Relaxed crystal structures

Tm4N2S3 (C2/m), relaxed in r2SCAN:
{"group": "C2/m", "cell": {"a": 12.678, "b": 3.75, "c": 9.665, "beta": 127.98}, "sites": [["Tm", "4i", 0.2384, 0, 0.3517], ["Tm", "4i", 0.4373, 0, 0.1474], ["N", "4i", 0.3573, 0, 0.6376], ["S", "2a", 0, 0, 0], ["S", "4i", 0.1742, 0, 0.7837]]}

Ac4N2S3 (C2/m), relaxed in r2SCAN:
{"group": "C2/m", "cell": {"a": 14.298, "b": 4.234, "c": 11.079, "beta": 130.71}, "sites": [["Ac", "4i", 0.2541, 0, 0.3596], ["Ac", "4i", 0.4359, 0, 0.1377], ["N", "4i", 0.349, 0, 0.6437], ["S", "2a", 0, 0, 0], ["S", "4i", 0.1631, 0, 0.7789]]}

Lu3NS3 (P63/m), relaxed in r2SCAN:
{"group": "P6_3/m", "cell": {"a": 8.116, "c": 5.398}, "sites": [["Lu", "6h", 0.3045, 0.401, 0.25], ["S", "6h", 0.3547, 0.069, 0.25], ["N", "2c", "1/3", "2/3", 0.25]]}

Ac3NS3 (R3c), relaxed in r2SCAN:
{"group": "R3c", "cell": {"a": 12.591, "c": 8.217}, "sites": [["Ac", "18b", 0.8427, 0.0424, 0.4167], ["S", "18b", 0.2107, 0.9366, 0.267], ["N", "6a", 0, 0, 0.482]]}

Lu3NS3 (R3c), relaxed in r2SCAN:
{"group": "R3c", "cell": {"a": 11.305, "c": 7.268}, "sites": [["Lu", "18b", 0.8458, 0.0405, 0.4167], ["S", "18b", 0.2063, 0.9274, 0.2659], ["N", "6a", 0, 0, 0.5028]]}

Ac3NS3 (Pmmn), relaxed in r2SCAN:
{"group": "Pmmn", "origin": 2, "cell": {"a": 4.223, "b": 9.032, "c": 10.424}, "sites": [["Ac", "4e", 0.25, 0.4566, 0.3137], ["Ac", "2b", 0.25, 0.75, 0.969], ["N", "2a", 0.25, 0.25, 0.1777], ["S", "2b", 0.25, 0.75, 0.5318], ["S", "4e", 0.25, 0.4379, 0.8521]]}

Ac3NS3 (C2/m), relaxed in r2SCAN:
{"group": "C2/m", "cell": {"a": 8.36, "b": 12.793, "c": 7.479, "beta": 99.21}, "sites": [["Ac", "8j", 0.316, 0.1515, 0.2692], ["Ac", "4i", 0.1034, 0, 0.8048], ["N", "4i", 0.184, 0, 0.1408], ["S", "4g", 0, 0.2361, 0], ["S", "4h", 0, 0.1674, 0.5], ["S", "4i", 0.5988, 0, 0.3412]]}
